Relaxed structures from a DFT study of the asymmetric 77° grain boundary (1 0 0)/(3 -2 6) in MnP-type NiSi

They can include metastable forms and reference structures, such as a clean host or a free molecule. Learned potentials proposed many of the starting structures, and made any amorphous part.

A form of the boundary (180 Ni and 180 Si atoms), relaxed in r2SCAN:
360
Lattice="11.5582 0 0.0038 -2.5724 11.2619 -0.0091 -4.5575 -3.6623 32.969" pbc="T T T"
Ni 8.502 0.294 0.034
Ni -0.127 1.898 0.032
Ni 2.812 3.506 0.04
Ni 5.749 5.126 0.04
Ni 8.693 6.74 0.042
Ni 0.069 8.347 0.043
Ni 2.999 9.95 0.033
Si 0.971 0.007 0.914
Si 3.903 1.605 0.917
Si 6.836 3.218 0.912
Si 9.765 4.823 0.902
Si 1.153 6.428 0.92
Si 4.089 8.048 0.913
Si 7.03 9.66 0.912
Si 9.687 1.615 1.647
Si 1.042 3.2 1.637
Si 4.002 4.813 1.643
Si 6.934 6.438 1.632
Si 6.753 0.009 1.651
Si -1.685 8.061 1.652
Si 1.241 9.673 1.654
Ni 2.709 0.308 2.535
Ni 5.647 1.909 2.528
Ni 8.595 3.501 2.502
Ni -0.045 5.098 2.497
Ni 2.923 6.725 2.501
Ni 5.849 8.35 2.508
Ni 8.777 9.98 2.536
Ni 8.847 -0.285 2.588
Ni 0.203 1.302 2.609
Ni 3.119 2.912 2.582
Ni 6.095 4.526 2.6
Ni 9.02 6.132 2.585
Ni 0.397 7.751 2.596
Ni 3.33 9.364 2.598
Si 2.042 4.804 3.428
Si 7.952 8.051 3.425
Si 4.798 -0.013 3.488
Si 7.743 1.601 3.489
Si -0.885 3.182 3.505
Si 5.016 6.424 3.462
Si -0.706 9.673 3.494
Si 10.55 0.036 4.235
Si 1.914 1.607 4.24
Si 4.841 3.247 4.195
Si 7.861 4.783 4.205
Si -0.763 6.408 4.173
Si 2.157 8.036 4.173
Si 5.143 9.706 4.182
Ni 5.933 1.357 5.029
Ni 3.218 6.045 5.047
Ni 3.046 -0.286 5.122
Ni 8.936 2.881 5.129
Ni 0.318 4.507 5.061
Ni 5.773 5.12 5.149
Ni 8.714 6.735 5.097
Ni 6.291 7.754 5.054
Ni 0.083 8.334 5.126
Ni -2.52 9.42 5.09
Ni 2.746 3.532 5.172
Ni 3.065 9.941 5.204
Ni 8.477 0.346 5.265
Ni -0.173 1.903 5.269
Si 4.173 7.921 5.707
Si 3.785 1.683 6.031
Si -1.771 4.818 5.969
Si 1.189 6.396 6.003
Si 6.893 3.229 6.054
Si 6.947 9.669 6.128
Si 0.962 0.026 6.155
Si -1.718 8.117 6.634
Si 7.081 6.366 6.702
Si 1.239 9.597 6.736
Si 6.713 0.282 6.807
Si 4.068 4.742 6.821
Si 1.032 3.242 6.86
Si 9.595 1.655 6.991
Ni 5.475 1.996 7.512
Ni 3.154 6.799 7.538
Ni 5.562 8.107 7.507
Si 3.579 9.338 7.496
Ni -0.063 5.151 7.616
Ni -2.342 6.23 7.609
Ni 0.251 7.637 7.579
Ni 2.782 0.314 7.667
Ni 6.169 4.512 7.702
Ni -2.907 10.001 7.703
Ni 8.694 -0.342 7.833
Ni 0.229 1.341 7.843
Ni 3.072 2.945 7.924
Ni 8.805 3.788 7.884
Si 2.033 5.001 8.478
Si -0.23 9.528 8.649
Si -0.729 3.266 8.733
Si 5.061 6.165 8.804
Ni 5.813 -0.102 8.945
Si 7.066 2.683 8.896
Ni 1.955 8.859 8.941
Ni 7.268 6.737 8.957
Si -2.391 8.148 8.967
Si 6.816 8.982 9.095
Ni 9.066 1.758 9.38
Si 4.535 1.659 9.505
Ni 0.972 -0.4 9.645
Si 2.021 1.597 9.617
Si 0.005 6.585 9.598
Ni 4.497 9.104 9.62
Si -1.235 -0.14 9.733
Si -2.327 5.526 9.812
Si 2.991 7.111 9.793
Ni 3.447 -0.286 10.101
Si 7.664 0.078 10.177
Ni 5.422 3.651 10.199
Ni -0.124 1.787 10.376
Si 3.177 3.727 10.413
Ni 7.966 3.792 10.742
Ni 1.757 5.485 10.702
Si 6.564 5.595 10.736
Si 2.633 9.65 10.947
Si 0.041 3.993 11
Ni -1.593 7.565 10.995
Ni 4.332 5.835 11.109
Ni 6.379 9.705 11.24
Si 7.734 7.834 11.268
Ni 0.932 7.892 11.402
Si -0.547 9.694 11.38
Ni 5.413 0.586 11.527
Si -1.973 2.401 11.667
Si 4.645 8.129 11.715
Ni -0.162 -1.28 11.843
Ni 1.786 2.6 11.88
Si 3.191 0.77 12.138
Si 6.527 2.581 12.062
Ni 7.936 0.757 12.296
Ni -1.707 4.668 12.298
Si 0.098 0.925 12.462
Ni 4.309 2.832 12.479
Si 2.553 6.538 12.542
Ni 6.253 6.682 12.707
Si -0.521 6.702 12.838
Si 7.682 4.843 12.885
Ni 0.837 4.88 12.975
Ni 2.814 8.757 13.076
Si -1.936 -0.619 13.187
Si 4.561 5.014 13.245
Ni -2.749 6.919 13.251
Ni 1.76 -0.5 13.454
Si 6.476 -0.452 13.512
Si 0.627 8.96 13.582
Ni 5.363 9.011 13.686
Ni -1.718 1.58 13.842
Si 2.514 3.482 13.858
Si -2.498 9.122 13.938
Ni 4.3 -0.227 14.003
Si -0.613 3.649 14.214
Ni 6.232 3.617 14.166
Ni 0.835 1.849 14.383
Si 7.642 1.807 14.357
Si 4.558 1.981 14.633
Ni 2.774 5.661 14.639
Si 7.02 7.594 14.63
Ni -2.779 3.878 14.748
Ni -0.819 7.73 14.904
Si 3.909 7.762 14.976
Si 0.572 5.896 15.081
Ni 5.332 5.957 15.148
Ni -1.73 -1.477 15.319
Si 2.493 0.44 15.365
Si -2.508 6.083 15.392
Ni 1.722 7.975 15.474
Si -0.603 0.601 15.703
Ni 6.2 0.559 15.651
Si 7.624 -1.24 15.783
Ni 0.816 -1.203 15.866
Ni 2.749 2.642 16
Si 4.526 -1.084 16.135
Si 6.985 4.55 16.098
Ni -2.798 0.828 16.212
Ni -0.865 4.669 16.383
Si 0.546 2.871 16.49
Si 3.893 4.705 16.478
Ni 5.304 2.906 16.585
Ni 7.237 6.747 16.755
Si -0.087 8.659 16.833
Si -2.545 3.026 16.87
Ni 1.69 4.934 16.968
Ni 3.623 8.779 17.102
Si -3.185 8.815 17.185
Ni -1.761 7.016 17.317
Si 5.042 6.975 17.265
Ni 2.717 -0.399 17.494
Si 6.947 1.492 17.576
Si 1.946 7.135 17.603
Ni 6.169 9.053 17.648
Ni -0.893 1.619 17.82
Si 3.867 1.68 17.887
Si 0.531 -0.186 17.991
Ni 5.258 -0.154 18.064
Ni 7.218 3.697 18.22
Si -2.581 -0.019 18.338
Ni 1.665 1.914 18.329
Si -0.119 5.595 18.334
Ni 3.604 5.726 18.585
Si -3.203 5.768 18.611
Si 5.052 3.926 18.753
Ni -1.793 3.958 18.802
Si 6.937 -1.547 19.029
Ni 0.139 7.803 18.965
Si 1.925 4.094 19.11
Ni 6.157 5.996 19.125
Ni -0.923 -1.436 19.281
Si 3.813 -1.385 19.386
Si -2.037 8.028 19.456
Ni 2.679 8.075 19.514
Ni 7.188 0.656 19.717
Si -0.122 2.561 19.723
Si 6.375 8.195 19.781
Ni 1.625 -1.182 19.891
Ni 3.602 2.695 19.993
Si 4.96 0.873 20.13
Si -3.242 2.732 20.083
Ni -1.814 0.893 20.261
Si 1.886 1.037 20.426
Ni 0.13 4.744 20.489
Si 4.341 6.65 20.506
Ni 6.146 2.907 20.67
Ni -3.497 6.819 20.672
Si 1.249 6.805 20.829
Si -2.087 4.994 20.906
Ni 2.653 4.975 21.088
Ni 4.601 8.855 21.124
Si -0.205 -0.554 21.252
Si 6.412 5.174 21.3
Ni -0.973 6.989 21.441
Si 4.986 -2.119 21.588
Ni 3.507 -0.317 21.565
Ni -1.94 -2.13 21.728
Si -3.295 -0.259 21.7
Ni 0.107 1.74 21.859
Si 1.806 -2.074 22.02
Ni 6.033 0.011 21.973
Si 4.399 3.583 21.968
Si -2.125 1.981 22.232
Ni -3.527 3.783 22.226
Ni 2.682 2.09 22.265
Si 1.262 3.848 22.555
Ni 4.563 5.788 22.592
Ni -0.982 3.924 22.769
Si -3.225 7.497 22.791
Ni 0.992 7.861 22.866
Si 1.449 0.465 23.175
Si 6.766 2.049 23.156
Si 5.674 7.715 23.235
Ni -0.058 -1.529 23.347
Ni 3.467 7.975 23.323
Si 4.434 0.991 23.37
Si 2.418 5.979 23.351
Si -0.096 5.916 23.463
Ni -4.627 5.817 23.588
Si -2.376 -1.407 23.873
Ni 2.484 -1.284 24.027
Si 6.831 -0.573 24.001
Ni -2.828 0.838 24.01
Ni -1.374 7.678 24.023
Si -2.627 4.892 24.071
Si -0.622 1.41 24.164
Si 5.168 4.31 24.235
Si 4.669 -1.953 24.318
Si 2.406 2.574 24.49
Ni 1.367 4.631 25.043
Ni -4.366 3.788 25.084
Ni 4.211 6.234 25.125
Ni -4.255 7.917 25.134
Ni 7.347 -2.426 25.265
Ni -1.73 3.063 25.266
Ni 1.658 7.261 25.3
Ni 4.188 -0.061 25.389
Ni 1.285 0.777 25.429
Ni 6.781 1.345 25.359
Ni 4.502 2.424 25.352
Si 0.86 -1.763 25.472
Ni -1.122 -0.531 25.461
Ni -1.036 5.579 25.456
Si -5.156 5.921 25.977
Si 0.372 2.833 26.147
Si 3.407 4.333 26.108
Si 3.2 -2.022 26.231
Si -2.273 7.294 26.161
Si 6.157 -0.541 26.334
Si -2.641 1.209 26.266
Si -2.507 -2.093 26.84
Si 3.477 7.549 26.813
Si -2.453 4.346 26.914
Si 0.654 5.892 26.936
Si 3.251 1.18 26.964
Si 6.21 2.758 26.999
Si 0.266 -0.346 27.261
Ni 4.612 5.672 27.699
Ni -4.038 7.23 27.703
Ni 1.374 -2.366 27.764
Ni 4.356 -0.759 27.841
Ni -1.334 2.456 27.819
Ni 1.693 4.043 27.796
Ni -4.497 4.694 27.839
Ni 1.394 7.861 27.846
Ni 6.959 -1.845 27.878
Ni -1.852 -0.179 27.914
Ni -4.275 0.841 27.871
Ni 1.221 1.53 27.921
Ni 4.121 3.069 27.907
Ni -1.494 6.218 27.938
Si 2.525 5.968 28.728
Si -6.111 7.539 28.733
Si -0.704 -2.131 28.786
Si 2.282 -0.461 28.795
Si 5.202 1.167 28.795
Si -3.422 2.792 28.762
Si -0.401 4.329 28.773
Si 5.146 -2.098 29.474
Si -3.513 -0.476 29.543
Si -0.577 1.152 29.505
Si 2.397 2.771 29.54
Si 5.325 4.393 29.463
Si -3.304 5.974 29.478
Si -0.359 7.588 29.479
Ni -4.338 -2.404 30.432
Ni 1.109 -1.789 30.37
Ni 4.042 -0.176 30.372
Ni -4.581 1.443 30.382
Ni -1.656 3.049 30.367
Ni 1.321 4.664 30.386
Ni -1.207 5.666 30.44
Ni 4.236 6.273 30.359
Ni 1.73 7.267 30.433
Ni -4.408 7.86 30.38
Ni -1.41 -0.775 30.46
Ni 1.516 0.85 30.467
Ni 4.484 2.477 30.471
Ni -4.156 4.074 30.466
Si 3.198 -2.097 31.314
Si 6.124 -0.486 31.316
Si -2.495 1.137 31.335
Si 0.437 2.763 31.325
Si 3.397 4.375 31.33
Si -5.247 5.96 31.321
Si -2.313 7.567 31.317
Si 3.287 1.147 32.048
Si -2.591 -2.085 32.056
Si 0.351 -0.473 32.055
Si -5.326 2.752 32.066
Si -2.397 4.357 32.056
Si 0.536 5.971 32.05
Si 3.468 7.569 32.053
Ni 1.441 -2.375 32.935
Ni 4.37 -0.772 32.924
Ni -4.254 0.836 32.926
Ni -1.31 2.45 32.928
Ni 1.627 4.07 32.928
Ni 4.566 5.677 32.935
Ni -4.063 7.282 32.934

A form of the boundary (168 Ni and 168 Si atoms), relaxed in r2SCAN:
336
Lattice="11.5582 0 0.0036 -2.5724 11.2619 -0.0074 -0.8128 2.7475 30.9882" pbc="T T T"
Ni 2.835 3.547 0.036
Ni 5.733 5.123 0.045
Ni 8.659 6.716 0.025
Ni 0.065 8.352 0.005
Ni 2.992 9.946 0.024
Ni 8.496 0.283 0.054
Ni -0.108 1.908 0.066
Si 3.904 1.638 0.902
Si 6.842 3.229 0.941
Si 9.804 4.824 0.908
Si 1.173 6.462 0.899
Si 4.06 8.039 0.905
Si 6.989 9.627 0.91
Si -1.596 11.267 0.904
Si 6.931 6.402 1.639
Si -1.673 8.043 1.59
Si 1.244 9.671 1.613
Si 4.143 11.25 1.644
Si 9.689 1.589 1.669
Si 1.084 3.23 1.66
Si 3.983 4.849 1.676
Ni 8.737 9.95 2.448
Ni 2.735 0.322 2.485
Ni 5.641 1.919 2.493
Ni 8.643 3.528 2.539
Ni 0.047 5.137 2.53
Ni 5.787 8.284 2.5
Ni 0.218 1.319 2.608
Ni 3.153 2.922 2.627
Ni 6.075 4.533 2.626
Ni 9.073 6.139 2.579
Ni 2.876 6.754 2.582
Ni 0.41 7.768 2.581
Ni 3.309 9.332 2.614
Ni 6.203 10.928 2.607
Si 7.926 7.998 3.349
Si 7.74 1.615 3.421
Si -0.73 9.682 3.367
Si 2.244 11.25 3.441
Si 10.745 3.262 3.546
Si 4.922 6.407 3.53
Si 2.119 4.823 3.554
Si 2 1.587 4.238
Si 4.886 3.222 4.243
Si 7.876 4.878 4.205
Si -0.639 6.405 4.226
Si 7.92 11.255 4.168
Si 2.134 8.126 4.284
Si 5.008 9.488 4.266
Ni 6.293 7.649 4.949
Ni 8.977 9.333 4.898
Ni 5.984 1.361 4.963
Ni 0.495 10.927 5.006
Ni 8.94 2.92 5.07
Ni 8.863 6.783 5.063
Ni -0.043 8.401 5.086
Ni 5.739 11.478 5.122
Ni -0.104 1.853 5.159
Ni 0.466 4.599 5.227
Ni 5.755 5.133 5.18
Ni 3.202 6.183 5.22
Ni 3.013 10.055 5.233
Ni 2.834 3.489 5.277
Si -1.6 11.117 5.828
Si 6.92 9.567 5.896
Si 3.932 1.514 6.003
Si 6.873 3.238 5.965
Si 9.884 4.855 5.995
Si 1.152 6.817 6.248
Si 9.553 1.368 6.629
Si 7.272 6.315 6.57
Si 3.406 8.237 6.619
Si -1.744 8.388 6.723
Si 1.02 3.049 6.879
Si 4.168 4.681 6.859
Si 0.686 9.661 6.928
Si 3.979 11.638 6.883
Ni 5.147 6.88 7.192
Ni 2.007 5.079 7.374
Ni 0.147 1 7.556
Ni 8.672 3.621 7.602
Ni 9.409 6.406 7.592
Ni 6.067 10.745 7.566
Ni 6.252 4.56 7.709
Ni 3.123 2.72 7.781
Ni -0.374 4.696 7.974
Ni 2.658 10.168 7.966
Si -1.401 10.313 8.177
Si 6.765 2.363 8.287
Ni 1.711 7.829 8.328
Si 6.405 8.543 8.302
Si 10.493 2.692 8.38
Si 4.527 1.052 8.512
Si 3.492 6.31 8.72
Ni 7.38 6.522 8.805
Si -0.243 6.777 8.838
Ni 8.766 8.694 8.83
Ni 4.188 8.501 8.905
Si 1.832 1.316 9.137
Ni 8.665 1.331 9.14
Ni 0.534 10.592 9.329
Si 7.649 10.686 9.268
Si 9.183 5.044 9.436
Si 4.541 10.757 9.448
Ni 5.05 3.125 9.562
Ni 1.508 5.431 9.827
Ni 11.158 1.389 9.941
Si 2.796 3.537 9.928
Si 6.071 5.216 10.014
Ni 7.611 3.444 10.128
Si 2.273 9.152 10.178
Si -0.081 3.773 10.315
Ni 9.565 7.075 10.421
Si -0.957 9.293 10.585
Ni 5.948 9.277 10.622
Ni 3.963 5.368 10.681
Si 7.344 7.482 10.822
Ni 0.555 7.612 10.807
Ni 2.506 11.436 10.765
Si 9.323 2.132 11.146
Si 4.27 7.658 11.059
Ni 8.432 9.526 11.211
Ni 1.476 2.181 11.306
Si 6.127 2.227 11.424
Si 0.317 11.626 11.418
Ni 4.994 11.709 11.49
Ni 9.536 4.378 11.636
Ni 3.934 2.493 11.878
Si 2.161 6.174 11.882
Si 8.712 11.737 11.919
Ni 5.868 6.274 12.145
Si 7.312 4.482 12.229
Si -0.865 6.359 12.211
Ni 0.5 4.54 12.352
Ni 2.458 8.402 12.394
Si 6.622 10.266 12.514
Si 4.181 4.616 12.749
Ni 8.433 6.545 12.699
Ni -1.159 10.402 12.751
Si 3.551 10.462 12.765
Si 0.255 8.612 12.908
Ni 4.963 8.614 13.032
Ni 9.481 1.194 13.233
Si 2.135 3.099 13.277
Si 8.681 8.76 13.329
Ni 1.364 10.682 13.337
Si 7.29 1.417 13.644
Ni 5.876 3.221 13.578
Si 10.587 3.285 13.584
Ni 0.479 1.472 13.789
Si 4.174 1.619 14.03
Ni 2.373 5.288 14.035
Si 6.623 7.222 14.047
Ni 8.409 3.505 14.116
Ni -1.206 7.371 14.272
Si 3.522 7.37 14.307
Si 0.187 5.544 14.463
Ni 4.955 5.576 14.591
Ni 6.876 9.441 14.658
Si -0.443 11.323 14.712
Si 8.651 5.696 14.799
Ni 1.334 7.631 14.805
Ni 3.271 11.477 14.962
Si 4.667 9.665 15.093
Si 8.011 11.498 15.103
Ni -2.121 9.703 15.241
Ni 2.377 2.257 15.417
Si 6.589 4.176 15.513
Si 1.584 9.834 15.472
Ni 5.796 11.753 15.567
Ni 10.294 4.306 15.743
Si 0.162 2.511 15.881
Si 3.506 4.344 15.892
Ni 4.902 2.533 16.022
Ni 6.839 6.378 16.18
Si -0.478 8.314 16.186
Si 8.616 2.686 16.273
Ni 1.298 4.569 16.326
Ni 3.218 8.433 16.394
Si 7.986 8.465 16.521
Si 4.651 6.639 16.677
Ni 9.379 6.638 16.712
Si 1.55 6.788 16.938
Ni 5.8 8.721 16.95
Ni -0.236 10.504 16.868
Si 3.999 12.39 16.954
Ni 7.694 12.537 17.196
Si 0.883 12.592 17.34
Si -2.414 10.724 17.401
Ni 2.297 10.788 17.407
Ni 6.809 3.327 17.647
Si -0.508 5.25 17.655
Si 6.038 10.91 17.708
Ni -1.308 12.816 17.751
Ni 3.21 5.396 17.952
Si 7.918 5.398 18.077
Si 4.622 3.547 18.22
Ni 9.332 3.607 18.233
Si 3.992 9.393 18.235
Ni -0.26 7.464 18.286
Si 1.551 3.743 18.471
Ni 5.715 5.608 18.591
Ni 7.673 9.47 18.632
Ni 2.305 7.735 18.84
Si 9.038 7.651 18.773
Si 0.861 9.527 18.756
Si -0.539 2.273 19.066
Si 6.012 7.835 19.103
Ni 4.239 11.517 19.106
Ni -1.363 9.632 19.349
Ni 3.179 2.3 19.495
Si 7.856 2.384 19.566
Si 2.046 11.782 19.56
Ni 6.697 11.828 19.679
Ni -0.259 4.484 19.773
Si -1.15 11.878 19.839
Si 3.903 6.351 19.926
Ni 5.667 2.574 20.219
Ni 7.618 6.397 20.177
Si 0.829 6.527 20.163
Ni 4.21 8.641 20.303
Ni 2.225 4.732 20.363
Si 9.13 4.716 20.4
Ni -1.392 6.934 20.563
Si 8.254 10.236 20.669
Si 5.9 4.858 20.806
Ni 0.562 10.566 20.856
Si 2.102 8.794 20.97
Ni -2.985 12.62 21.043
Si 5.377 10.473 21.057
Ni 6.665 8.579 21.157
Ni 3.123 10.885 21.423
Si 3.632 3.253 21.537
Si -1.01 8.966 21.548
Si 0.524 3.324 21.716
Ni 7.639 3.417 21.656
Ni -0.492 12.678 21.845
Si 6.341 12.694 21.848
Ni 3.985 5.508 22.079
Si 8.416 7.232 22.146
Ni -0.593 5.315 22.154
Ni 0.793 7.487 22.179
Si 4.681 7.7 22.264
Si 3.646 12.958 22.473
Si -2.32 11.318 22.605
Si 1.768 5.467 22.683
Ni 6.462 6.181 22.656
Si 1.408 11.647 22.698
Si 9.574 3.697 22.808
Ni 5.515 3.841 23.018
Ni 8.547 9.314 23.01
Ni 5.05 11.289 23.203
Ni 1.921 9.45 23.275
Ni 2.106 3.265 23.418
Ni -1.236 7.603 23.393
Ni -0.499 10.389 23.383
Ni 8.026 13.01 23.428
Ni 6.166 8.93 23.61
Ni 3.026 7.13 23.792
Si 4.194 2.371 24.102
Si 7.487 4.348 24.057
Si 4.005 9.328 24.125
Si 7.153 10.961 24.105
Si 9.917 5.622 24.262
Si 4.767 5.773 24.365
Si 0.901 7.694 24.414
Si -1.38 12.642 24.355
Si 7.021 7.192 24.737
Si -1.711 9.155 24.989
Si 1.3 10.771 25.02
Si 4.241 12.496 24.981
Si 1.253 4.443 25.088
Si 9.773 2.893 25.156
Ni 5.339 10.52 25.707
Ni 5.16 3.955 25.751
Ni 4.971 7.826 25.764
Ni 2.418 8.877 25.804
Ni 7.707 9.41 25.757
Ni 8.277 12.157 25.825
Ni 2.434 2.531 25.862
Ni 8.216 5.608 25.898
Ni -0.69 7.227 25.921
Ni -0.767 11.09 25.915
Ni 7.678 3.082 25.978
Ni 1.88 6.361 26.035
Ni 2.189 12.649 26.021
Ni -0.804 4.677 26.087
Si 3.165 4.521 26.719
Si 6.039 5.883 26.7
Si 3.287 10.787 26.741
Si 6.173 12.422 26.747
Si 0.253 2.755 26.817
Si 8.812 7.604 26.758
Si 0.297 9.131 26.779
Si 6.054 9.187 27.431
Si -2.572 10.747 27.438
Si 5.929 2.759 27.544
Si 3.251 7.602 27.454
Si 8.903 4.327 27.618
Si 0.247 6.011 27.636
Si 0.433 12.394 27.563
Ni 1.97 3.081 28.377
Ni 4.864 4.677 28.371
Ni 7.763 6.241 28.404
Ni 5.297 7.255 28.403
Ni -0.9 7.871 28.406
Ni 2.098 9.476 28.359
Ni -0.47 10.482 28.445
Ni 5.02 11.087 28.357
Ni 7.955 12.691 28.377
Ni -0.564 4.059 28.536
Ni 2.386 5.726 28.485
Ni 8.126 8.872 28.455
Ni 2.532 12.09 28.492
Ni 5.438 13.688 28.499
Si 4.03 2.759 29.341
Si 1.242 7.607 29.345
Si 4.19 9.16 29.309
Si 7.089 10.779 29.324
Si -1.516 12.42 29.316
Si 6.929 4.339 29.371
Si 9.846 5.966 29.395
Si 1.331 10.78 30.043
Si 9.769 2.743 30.08
Si 1.184 4.382 30.075
Si 4.113 5.97 30.079
Si 7 7.547 30.086
Si -1.631 9.185 30.077
Si 4.269 12.371 30.082
Ni 2.44 8.887 30.939
Ni 5.338 10.463 30.948
Ni 8.281 12.101 30.918
Ni -0.323 13.727 30.93
Ni 5.181 4.063 30.961
Ni 8.108 5.657 30.98
Ni -0.486 7.293 30.959
